Relaxed structures: In0.5Al0.4375Ga0.0625As/In0.6875Al0.3125P on InP(001)

Each layer is strained to the substrate's lattice, and an alloy is one quasirandom cell.

A superlattice of the two layers (Al17As24GaIn30P24), relaxed in r2SCAN:
96
Lattice="8.3226 0 0 0 8.3226 0 0 0 34.3488" pbc="T T T"
Al 0.025 4.171 0.661
Al 4.142 4.17 0.699
Al 4.139 8.31 0.727
In 0.03 8.312 0.766
As 6.251 4.16 1.977
As 6.126 0.003 2.132
As 2.077 4.247 2.069
As 2.207 8.236 2.225
In 2.116 2.127 3.632
In 6.204 2.13 3.627
Al 2.113 6.196 3.587
In 6.206 6.193 3.622
As 0.115 6.233 4.999
As 8.32 2.076 5.137
As 4.039 6.12 5.116
As 4.162 2.186 5.253
In 0.042 4.198 6.636
Al 4.126 4.196 6.634
In 0.042 8.272 6.636
In 4.123 8.275 6.634
As 6.138 4.269 8.03
As 2.196 4.163 8.15
As 6.244 8.21 8.155
As 2.081 8.321 8.276
In 6.203 2.119 9.546
Al 2.108 6.203 9.543
Ga 6.204 6.195 9.54
Al 2.111 2.12 9.553
As 8.322 6.106 10.839
As 0.106 2.209 10.95
As 4.153 6.229 10.95
As 4.045 2.089 11.062
In 0.039 8.284 12.302
Al 4.129 8.287 12.338
Al 0.032 4.196 12.385
Al 4.131 4.194 12.369
As 6.23 4.168 13.668
As 6.151 8.322 13.688
As 2.098 4.285 13.79
As 2.179 8.203 13.813
In 2.12 2.078 15.241
In 6.198 2.078 15.248
In 6.201 6.25 15.261
Al 2.117 6.252 15.29
As 0 2.069 16.742
As 0.091 6.259 16.671
As 4.064 6.342 16.793
As 4.156 1.984 16.865
In 0.022 4.18 18.248
In 4.144 4.179 18.275
In 0.018 8.308 18.299
Al 4.142 8.311 18.289
P 6.124 8.317 19.635
P 2.2 0.001 19.686
P 2.076 4.161 19.733
P 6.249 4.167 19.678
In 6.203 2.083 21.138
In 6.205 6.242 21.124
In 2.119 2.082 21.182
In 2.122 6.243 21.176
P 8.302 6.254 22.547
P 8.311 2.074 22.579
P 4.174 2.188 22.698
P 4.189 6.137 22.667
Al 4.183 4.181 24.036
In 8.295 4.181 24.028
In 4.188 8.308 24.023
In 8.294 8.309 24.021
P 2.191 4.267 25.364
P 2.079 8.222 25.423
P 6.242 0.002 25.521
P 6.126 4.164 25.46
In 2.119 2.088 26.727
Al 6.208 2.081 26.732
Al 2.115 6.243 26.721
Al 6.21 6.245 26.727
P 8.321 6.222 27.907
P 8.219 2.102 27.995
P 4.166 6.35 28.024
P 4.27 1.977 28.113
In 4.188 4.183 29.412
In 8.296 4.184 29.441
Al 4.186 8.306 29.439
In 8.299 8.303 29.403
P 2.178 0 30.755
P 2.096 4.161 30.835
P 6.145 8.31 30.818
P 6.226 4.171 30.904
In 2.116 2.067 32.269
In 6.207 2.064 32.325
In 2.119 6.255 32.267
In 6.209 6.257 32.329
P 0.024 2.151 33.729
P 0.019 6.171 33.712
P 4.134 2.069 33.841
P 4.145 6.251 33.825
